Relaxed surfaces of MnAs2O6 (P-31m)

Miller indices refer to the conventional cell with roughly a = 4.8 Å, c = 4.7 Å. A slab's termination, or an adsorbate's site, needn't be the most stable one. Unless it was free, the lattice is the bulk crystal's, which may come from another functional.

A (0001) slab with H2O added as an adsorbate (16 As, 2 H, 8 Mn and 49 O atoms), relaxed in r2SCAN+U with the first 22 atoms held:
75
Lattice="8.3334 0 0 0 9.6226 0 0 0 23.7012" pbc="T T F"
Mn 4.162 2.409 6.499
Mn 4.162 7.22 6.498
O 4.163 0.544 7.144
O 4.163 5.355 7.144
O 1.596 0.928 7.207
O 6.731 0.926 7.208
O 8.329 3.006 7.243
O 2.565 3.34 7.18
O 5.76 3.339 7.179
O 1.596 5.739 7.207
O 6.73 5.738 7.208
O 8.329 7.817 7.243
O 2.565 8.151 7.18
O 5.76 8.15 7.179
As 2.73 0.024 8.246
As 5.595 0.024 8.245
As 1.342 2.39 8.221
As 6.983 2.389 8.221
As 2.73 4.836 8.246
As 5.595 4.835 8.245
As 1.341 7.202 8.22
As 6.982 7.201 8.221
O 2.666 1.552 9.247
O 5.657 1.553 9.245
O 4.162 4.172 9.196
O 2.663 6.362 9.249
O 5.659 6.362 9.247
O 4.162 8.982 9.195
O 8.33 1.748 9.3
O 1.539 3.918 9.259
O 6.785 3.917 9.259
O 8.33 6.56 9.299
O 1.54 8.728 9.26
O 6.787 8.729 9.258
Mn 4.16 2.435 10.616
Mn 0 4.79 10.585
Mn 4.154 7.24 10.612
Mn 0.001 9.593 10.591
O 4.159 0.654 11.908
O 1.511 0.858 11.938
O 6.802 0.871 11.929
O 4.16 5.47 11.914
O 5.697 8.104 11.921
O -0.001 3.054 11.986
O 2.624 3.302 11.951
O 5.701 3.303 11.951
O 1.495 5.668 11.966
O 6.831 5.663 11.957
O 0.001 7.843 11.985
O 2.625 8.109 11.961
As 1.424 2.373 12.948
As 6.912 2.385 12.936
As 6.9 7.202 12.941
As 2.81 0.016 12.993
As 5.512 0.005 12.956
As 2.812 4.828 12.991
As 5.509 4.832 12.988
As 1.423 7.202 12.966
O 2.563 1.482 13.996
O 5.755 1.487 13.99
O 8.326 1.823 14.005
O 1.587 3.868 14.025
O 6.74 3.873 14.024
O 4.164 4.218 13.973
O 2.55 6.289 14.012
O 5.768 6.3 13.994
O 1.57 8.707 14.023
O 6.759 8.71 13.967
O 4.173 9.029 13.967
O 8.323 6.685 14.058
Mn 0.001 4.82 14.692
Mn 0.009 9.612 14.895
H 6.314 1.142 15.567
O 6.876 0.729 16.287
H 6.298 0.06 16.668

A (0001) slab with NH3 added as an adsorbate (16 As, 3 H, 8 Mn, 1 N and 48 O atoms), relaxed in r2SCAN+U with the first 22 atoms held:
76
Lattice="8.3334 0 0 0 9.6226 0 0 0 23.7012" pbc="T T F"
Mn 4.162 2.409 6.499
Mn 4.162 7.22 6.498
O 4.163 0.544 7.144
O 4.163 5.355 7.144
O 1.596 0.928 7.207
O 6.731 0.926 7.208
O 8.329 3.006 7.243
O 2.565 3.34 7.18
O 5.76 3.339 7.179
O 1.596 5.739 7.207
O 6.73 5.738 7.208
O 8.329 7.817 7.243
O 2.565 8.151 7.18
O 5.76 8.15 7.179
As 2.73 0.024 8.246
As 5.595 0.024 8.245
As 1.342 2.39 8.221
As 6.983 2.389 8.221
As 2.73 4.836 8.246
As 5.595 4.835 8.245
As 1.341 7.202 8.22
As 6.982 7.201 8.221
O 2.663 1.551 9.25
O 5.66 1.551 9.248
O 4.162 4.17 9.194
O 2.665 6.364 9.246
O 5.656 6.365 9.244
O 4.162 8.984 9.196
O 8.33 1.749 9.299
O 1.539 3.918 9.259
O 6.787 3.918 9.257
O 8.329 6.562 9.3
O 1.538 8.73 9.259
O 6.785 8.729 9.259
Mn 4.153 2.435 10.611
Mn 8.331 4.784 10.591
Mn 4.158 7.251 10.617
Mn 8.329 9.602 10.584
O 4.155 0.667 11.917
O 5.692 3.299 11.921
O 4.151 5.47 11.899
O 1.505 5.678 11.938
O 6.802 5.688 11.921
O 5.698 8.126 11.95
O 1.482 0.859 11.975
O 6.833 0.857 11.968
O 8.328 3.04 11.986
O 2.618 3.303 11.956
O 8.326 7.879 11.999
O 2.618 8.121 11.955
As 6.893 2.405 12.945
As 6.901 7.196 12.939
As 2.807 0.023 12.994
As 5.505 0.027 12.991
As 1.418 2.402 12.965
As 2.805 4.835 12.988
As 5.507 4.829 12.954
As 1.418 7.19 12.953
O 2.544 1.487 14.013
O 5.765 1.496 13.998
O 1.568 3.906 14.018
O 6.749 3.911 13.969
O 4.166 4.222 13.959
O 2.562 6.299 13.996
O 5.742 6.304 13.976
O 8.321 6.639 14.013
O 1.59 8.682 14.036
O 6.724 8.683 14.034
O 4.159 9.04 13.977
O 8.318 1.898 14.067
Mn 8.326 0.023 14.637
Mn 0.004 4.799 14.9
H 6.306 5.873 15.832
N 6.945 5.377 16.468
H 6.413 4.612 16.864
H 7.188 6.005 17.221

A (0001) slab with NH3 added as an adsorbate (16 As, 3 H, 8 Mn, 1 N and 48 O atoms), relaxed in r2SCAN+U with the first 22 atoms held:
76
Lattice="8.3334 0 0 0 9.6226 0 0 0 23.7012" pbc="T T F"
Mn 4.162 2.409 6.499
Mn 4.162 7.22 6.498
O 4.163 0.544 7.144
O 4.163 5.355 7.144
O 1.596 0.928 7.207
O 6.731 0.926 7.208
O 8.329 3.006 7.243
O 2.565 3.34 7.18
O 5.76 3.339 7.179
O 1.596 5.739 7.207
O 6.73 5.738 7.208
O 8.329 7.817 7.243
O 2.565 8.151 7.18
O 5.76 8.15 7.179
As 2.73 0.024 8.246
As 5.595 0.024 8.245
As 1.342 2.39 8.221
As 6.983 2.389 8.221
As 2.73 4.836 8.246
As 5.595 4.835 8.245
As 1.341 7.202 8.22
As 6.982 7.201 8.221
O 2.663 1.551 9.249
O 5.66 1.551 9.248
O 4.162 4.17 9.194
O 2.666 6.364 9.246
O 5.657 6.364 9.245
O 4.162 8.983 9.196
O 8.33 1.748 9.299
O 1.54 3.917 9.259
O 6.787 3.918 9.257
O 8.329 6.561 9.301
O 1.539 8.73 9.259
O 6.785 8.728 9.259
Mn 4.156 2.431 10.611
Mn 0 4.782 10.59
Mn 4.161 7.248 10.618
Mn 8.332 9.597 10.584
O 4.161 0.659 11.916
O 5.697 3.293 11.919
O 4.158 5.464 11.9
O 1.509 5.672 11.939
O 6.809 5.682 11.924
O 6.838 0.849 11.965
O 1.489 0.852 11.972
O 0.001 3.034 11.983
O 2.624 3.297 11.953
O 8.331 7.872 12.003
O 2.623 8.113 11.954
O 5.704 8.117 11.952
As 6.899 2.397 12.941
As 6.906 7.188 12.945
As 2.814 0.016 12.993
As 5.51 0.019 12.991
As 1.424 2.394 12.962
As 2.812 4.828 12.987
As 5.513 4.823 12.956
As 1.424 7.183 12.955
O 2.55 1.48 14.01
O 5.771 1.489 13.997
O 1.576 3.897 14.016
O 6.755 3.901 13.967
O 4.172 4.215 13.959
O 2.568 6.291 13.996
O 5.752 6.292 13.982
O 8.328 6.634 14.019
O 1.597 8.676 14.036
O 6.729 8.678 14.037
O 4.164 9.033 13.977
O 8.325 1.889 14.063
Mn 0 0.015 14.638
Mn 0.014 4.791 14.895
H 6.299 5.812 15.898
N 6.937 5.256 16.481
H 6.407 4.435 16.753
H 7.149 5.783 17.318

A (0001) slab (16 As, 8 Mn and 48 O atoms), relaxed in r2SCAN+U with the first 22 atoms held:
72
Lattice="8.3334 0 0 0 9.6226 0 0 0 23.7012" pbc="T T F"
Mn 4.162 2.409 6.499
Mn 4.162 7.22 6.498
O 4.163 0.544 7.144
O 4.163 5.355 7.144
O 1.596 0.928 7.207
O 6.731 0.926 7.208
O 8.329 3.006 7.243
O 2.565 3.34 7.18
O 5.76 3.339 7.179
O 1.596 5.739 7.207
O 6.73 5.738 7.208
O 8.329 7.817 7.243
O 2.565 8.151 7.18
O 5.76 8.15 7.179
As 2.73 0.024 8.246
As 5.595 0.024 8.245
As 1.342 2.39 8.221
As 6.983 2.389 8.221
As 2.73 4.836 8.246
As 5.595 4.835 8.245
As 1.341 7.202 8.22
As 6.982 7.201 8.221
O 2.665 1.552 9.248
O 5.66 1.551 9.247
O 4.162 4.17 9.194
O 2.665 6.363 9.247
O 5.659 6.363 9.247
O 4.163 8.982 9.194
O 8.33 1.75 9.3
O 1.539 3.918 9.259
O 6.786 3.917 9.258
O 8.329 6.561 9.3
O 1.538 8.729 9.258
O 6.786 8.728 9.258
Mn 4.162 2.435 10.615
Mn 8.329 4.782 10.586
Mn 4.163 7.246 10.615
Mn 8.329 9.594 10.586
O 4.163 0.656 11.902
O 2.62 3.299 11.943
O 5.706 3.299 11.942
O 4.163 5.467 11.901
O 2.62 8.111 11.942
O 5.706 8.111 11.942
O 1.494 0.854 11.953
O 6.832 0.854 11.954
O 8.329 3.047 12.006
O 1.494 5.665 11.952
O 6.832 5.665 11.953
O 8.329 7.858 12.005
As 2.816 0.016 12.981
As 5.509 0.016 12.981
As 1.429 2.382 12.955
As 6.897 2.382 12.955
As 2.817 4.827 12.981
As 5.509 4.827 12.981
As 1.429 7.193 12.953
As 6.897 7.193 12.954
O 2.563 1.478 13.994
O 5.763 1.479 13.994
O 1.594 3.878 14.021
O 6.732 3.878 14.021
O 4.163 4.211 13.958
O 2.563 6.29 13.993
O 5.763 6.29 13.993
O 1.594 8.689 14.02
O 6.732 8.689 14.021
O 4.163 9.022 13.958
O 8.33 1.863 14.056
O 8.33 6.673 14.055
Mn 8.33 4.81 14.702
Mn 8.33 9.621 14.702
